Relaxed structures: Fm-3m ErSb(100) on P-4m2 InGaAs2(100) [zincblende (110)]

4 cells of ErSb(100) on 3 of InGaAs2(100), with [001] along [001]; the film is strained by +1.2% and −3.1% in the plane and +0.4% along its normal. The learned potential PET-MAD placed the film on the substrate, for up to three pairs of terminations. DFT then relaxed up to 6 Å on each side of the interface, with the rest of the substrate held and the rest of the film rigid, and the same atoms of each slab alone.

The interface (36 As, 16 Er, 18 Ga, 18 In and 16 Sb atoms), relaxed in r2SCAN+rVV10:
104
Lattice="0 5.929 0 -12.3861 0 0 0 0 50.4" pbc="T T F"
As -8.261 1.472 7.568
As -4.133 1.472 7.568
As -0.004 1.472 7.568
Ga -10.325 2.571 8.337
Ga -6.197 2.571 8.337
Ga -2.068 2.571 8.337
In -8.256 0.029 9.803
In -4.128 0.029 9.803
In 0.001 0.029 9.803
As -10.323 4.346 9.997
As -6.194 4.346 9.997
As -2.065 4.346 9.997
As -12.384 1.565 11.973
As -8.255 1.565 11.973
As -4.127 1.565 11.973
Ga -10.32 2.944 12.039
Ga -6.191 2.944 12.039
Ga -2.063 2.944 12.039
In -8.257 0 14.075
In -4.129 0 14.075
In 0 0 14.075
As -10.322 4.327 14.075
As -6.193 4.327 14.075
As -2.064 4.327 14.075
As -8.257 1.602 16.139
As -4.129 1.602 16.139
As 0 1.602 16.139
Ga -10.322 2.965 16.139
Ga -6.193 2.965 16.139
Ga -2.064 2.965 16.139
In -8.257 0 18.203
In -4.129 0 18.203
In 0 0 18.203
As -10.322 4.327 18.203
As -6.193 4.327 18.203
As -2.064 4.327 18.203
As -8.257 1.602 20.268
As -4.129 1.602 20.268
As 0 1.602 20.268
Ga -10.322 2.965 20.268
Ga -6.193 2.965 20.268
Ga -2.064 2.965 20.268
In -8.257 0 22.332
In -4.129 0 22.332
In 0 0 22.332
As -10.322 4.327 22.332
As -6.193 4.327 22.332
As -2.064 4.327 22.332
As -8.257 1.602 24.396
As -4.129 1.602 24.396
As 0 1.602 24.396
Ga -10.322 2.965 24.396
Ga -6.193 2.965 24.396
Ga -2.064 2.965 24.396
As -10.338 4.337 26.427
As -6.18 4.337 26.427
In -8.259 5.91 26.447
In -4.113 0.019 26.492
In -0.019 0.019 26.492
As -2.066 4.326 26.493
Ga -10.267 2.942 28.446
Ga -6.252 2.943 28.446
As -8.259 1.51 28.527
As -4.128 1.658 28.57
As -0.005 1.658 28.57
Ga -2.067 3.013 28.592
In -12.066 5.904 30.52
In -4.457 5.905 30.52
As -10.263 4.083 30.558
As -6.259 4.084 30.557
As -2.068 4.658 30.671
In -8.261 5.923 30.745
Sb -2.069 3.343 32.999
Er -2.069 0.384 33.349
Sb -11.389 0.607 33.326
Sb -5.136 0.607 33.326
Er -11.214 3.549 33.261
Er -5.31 3.55 33.262
Sb -8.262 3.562 33.531
Er -8.262 0.635 33.668
Er -11.383 0.586 36.427
Er -5.142 0.586 36.427
Sb -2.07 0.605 36.384
Sb -11.394 3.555 36.44
Sb -5.131 3.555 36.44
Er -2.07 3.575 36.45
Er -8.263 3.559 36.494
Sb -8.263 0.589 36.591
Sb -11.36 0.594 39.476
Sb -5.167 0.594 39.476
Sb -8.263 3.558 39.476
Sb -2.07 3.558 39.476
Er -8.263 0.591 39.566
Er -2.07 0.591 39.566
Er -11.359 3.556 39.566
Er -5.166 3.556 39.566
Er -11.363 0.593 42.476
Er -5.17 0.593 42.476
Er -8.266 3.557 42.476
Er -2.073 3.557 42.476
Sb -8.264 0.594 42.765
Sb -2.071 0.594 42.765
Sb -11.361 3.558 42.765
Sb -5.168 3.558 42.765

The strained slab of Fm-3m ErSb(100) alone (16 Er and 16 Sb atoms), relaxed in r2SCAN+rVV10:
32
Lattice="0 5.929 0 -12.3861 0 0 0 0 23.04" pbc="T T F"
Sb -11.362 0.557 6.805
Sb -5.169 0.557 6.805
Sb -8.265 3.521 6.805
Sb -2.072 3.521 6.806
Er -8.266 0.556 7.074
Er -2.073 0.556 7.074
Er -11.363 3.521 7.074
Er -5.17 3.521 7.074
Er -11.363 0.554 9.945
Er -5.17 0.554 9.945
Er -8.266 3.519 9.945
Er -2.073 3.519 9.945
Sb -8.266 0.555 10.051
Sb -2.073 0.555 10.051
Sb -11.363 3.519 10.051
Sb -5.17 3.519 10.051
Sb -11.365 0.551 13.023
Sb -5.172 0.551 13.023
Sb -8.269 3.516 13.023
Sb -2.075 3.516 13.023
Er -8.268 0.549 13.113
Er -2.075 0.549 13.113
Er -11.365 3.514 13.113
Er -5.171 3.514 13.113
Er -11.368 0.551 16.023
Er -5.175 0.551 16.023
Er -8.271 3.515 16.023
Er -2.078 3.515 16.023
Sb -8.269 0.552 16.312
Sb -2.076 0.552 16.312
Sb -11.366 3.516 16.312
Sb -5.173 3.516 16.312

The interface (36 As, 16 Er, 18 Ga, 18 In and 16 Sb atoms), relaxed in r2SCAN+rVV10:
104
Lattice="0 5.929 0 -12.3861 0 0 0 0 50.4" pbc="T T F"
As -10.328 4.101 7.685
As -6.199 4.101 7.685
As -2.07 4.101 7.685
In -8.263 5.509 8.324
In -4.135 5.509 8.324
In -0.006 5.509 8.324
As -8.257 1.605 9.932
As -4.128 1.605 9.932
As 0 1.605 9.932
Ga -10.32 2.978 9.886
Ga -6.192 2.978 9.886
Ga -2.063 2.978 9.886
As -10.321 4.307 12.001
As -6.193 4.307 12.001
As -2.064 4.307 12.001
In -8.256 5.923 12.024
In -4.128 5.923 12.024
In 0.001 5.923 12.024
As -8.257 1.602 14.073
As -4.129 1.602 14.073
As 0 1.602 14.073
Ga -10.322 2.965 14.073
Ga -6.193 2.965 14.073
Ga -2.064 2.965 14.073
In -8.257 0 16.138
In -4.129 0 16.138
In 0 0 16.138
As -10.322 4.327 16.138
As -6.193 4.327 16.138
As -2.064 4.327 16.138
As -8.257 1.602 18.202
As -4.129 1.602 18.202
As 0 1.602 18.202
Ga -10.322 2.965 18.202
Ga -6.193 2.965 18.202
Ga -2.064 2.965 18.202
In -8.257 0 20.266
In -4.129 0 20.266
In 0 0 20.266
As -10.322 4.327 20.266
As -6.193 4.327 20.266
As -2.064 4.327 20.266
As -8.257 1.602 22.331
As -4.129 1.602 22.331
As 0 1.602 22.331
Ga -10.322 2.965 22.331
Ga -6.193 2.965 22.331
Ga -2.064 2.965 22.331
In -8.257 0 24.395
In -4.129 0 24.395
In 0 0 24.395
As -10.322 4.327 24.395
As -6.193 4.327 24.395
As -2.064 4.327 24.395
Ga -10.324 2.941 26.422
As -8.25 1.59 26.463
As -4.13 1.59 26.506
As -0.011 1.589 26.464
Ga -6.188 2.958 26.462
Ga -2.073 2.958 26.462
As -10.325 4.198 28.485
As -6.186 4.371 28.52
As -2.077 4.371 28.519
In -12.316 5.866 28.495
In -8.333 5.867 28.494
In -4.132 0.057 28.635
Ga -6.483 2.913 30.461
Ga -1.786 2.913 30.461
As -12.365 1.357 30.635
As -8.29 1.358 30.634
As -4.134 1.897 30.723
Ga -10.327 3.001 30.708
Sb -4.137 0.583 33.044
Sb -7.188 3.759 33.117
Sb -1.085 3.758 33.118
Er -4.137 3.557 33.246
Er -7.357 0.764 33.264
Er -0.916 0.764 33.263
Sb -10.33 0.763 33.419
Er -10.33 3.774 33.459
Er -4.138 0.816 36.33
Er -7.218 3.736 36.279
Er -1.057 3.736 36.279
Sb -4.137 3.772 36.28
Er -10.331 0.775 36.367
Sb -7.203 0.778 36.358
Sb -1.072 0.778 36.358
Sb -10.331 3.732 36.44
Sb -10.33 0.784 39.354
Er -7.233 0.782 39.444
Sb -4.137 0.784 39.354
Er -1.04 0.782 39.444
Er -10.329 3.746 39.444
Sb -7.233 3.748 39.354
Er -4.136 3.746 39.444
Sb -1.04 3.748 39.354
Er -10.333 0.783 42.354
Er -4.14 0.783 42.354
Er -7.236 3.748 42.354
Er -1.043 3.748 42.354
Sb -7.234 0.784 42.643
Sb -1.041 0.784 42.643
Sb -10.33 3.748 42.643
Sb -4.137 3.748 42.643
